Relaxed point defects in LaYCu6Ga4Rh4O24 (P23)

Each is one defect in a periodic cell, named by the atoms that it adds and removes. Nearby atoms may have rearranged, and its site needn't be the most stable one. Unless it was free, the lattice is the bulk crystal's, which may come from another functional.

One Cu vacancy (Cu11Ga8La2O48Rh8Y2, net moment 2.8 μB), relaxed in r2SCAN:
79
Lattice="7.3624 7.3624 0 7.3624 0 7.3624 -14.7248 -14.7248 -14.7248" pbc="T T T"
O -11.011 -12.303 -13.326
Rh -9.203 -9.205 -12.883
O -7.339 -8.612 -12.414
O -8.768 -11.062 -12.285
O -9.82 -13.295 -11.053
Cu -3.681 -7.362 -11.035
O -4.921 -5.961 -11.02
O -8.768 -11.025 -9.802
O -7.386 -8.612 -9.673
Rh -9.203 -12.882 -9.205
Ga -9.203 -9.205 -9.219
Rh -5.522 -9.205 -9.205
O -3.673 -4.931 -8.755
O -2.299 -7.396 -8.631
O -5.064 -7.329 -8.631
O -6.092 -12.405 -7.38
Cu -7.362 -11.044 -7.364
Cu -3.681 -7.362 -7.362
O -1.271 -2.32 -7.38
O -6.112 -9.658 -7.34
O -1.251 -5.067 -7.34
O -5.064 -7.396 -6.094
O -2.299 -7.329 -6.094
O -3.673 -9.794 -5.97
O -3.69 -4.931 -5.97
Rh -5.505 -12.855 -5.508
Ga -1.823 -5.481 -5.499
Rh -1.857 -1.869 -5.508
Ga 1.823 -1.882 -5.499
O 0.001 -6.082 -5.078
O -0.001 -1.281 -5.078
O -1.646 -3.678 -4.918
O 1.646 -3.685 -4.918
O -2.457 -8.792 -3.672
Cu -3.681 -7.362 -3.69
Cu 0 -7.333 -3.681
O -2.442 -5.961 -3.705
Y -3.639 -3.681 -3.681
Y 3.639 -3.681 -3.681
O 2.442 -1.402 -3.705
Cu 0 -0.029 -3.681
O 2.457 1.429 -3.672
O -1.646 -3.685 -2.445
O 1.646 -3.678 -2.445
O -0.001 -6.082 -2.284
O 0.001 -1.281 -2.284
Ga 1.823 -5.481 -1.863
Ga -1.823 -1.882 -1.863
Rh 1.857 -1.869 -1.855
Rh 5.505 1.869 -1.855
O 3.714 -2.422 -1.399
O 3.649 2.422 -1.399
O 2.275 0.021 -1.271
O 5.088 -0.021 -1.271
O 1.251 -5.067 -0.022
Cu 3.681 -3.679 0
O 1.271 -2.32 0.018
La 0.003 0 0
Cu 3.681 0 0
La 7.359 0 0
O 6.092 2.32 0.018
Cu 3.681 3.679 0
Cu 7.362 3.681 0.001
O 6.112 5.067 -0.022
O 2.275 -0.021 1.271
O 5.088 0.021 1.271
O 3.649 -2.422 1.399
Rh 9.203 1.843 1.842
Ga 5.521 1.842 1.857
Ga 9.203 5.52 1.857
O 7.339 1.249 2.311
O 8.768 3.7 2.44
O 4.921 -1.402 3.705
Cu 7.362 3.681 3.681
O 9.82 5.933 3.672
O 8.768 3.663 4.923
O 7.386 1.249 5.051
Ga 9.203 1.842 5.505
O 11.035 4.931 5.97
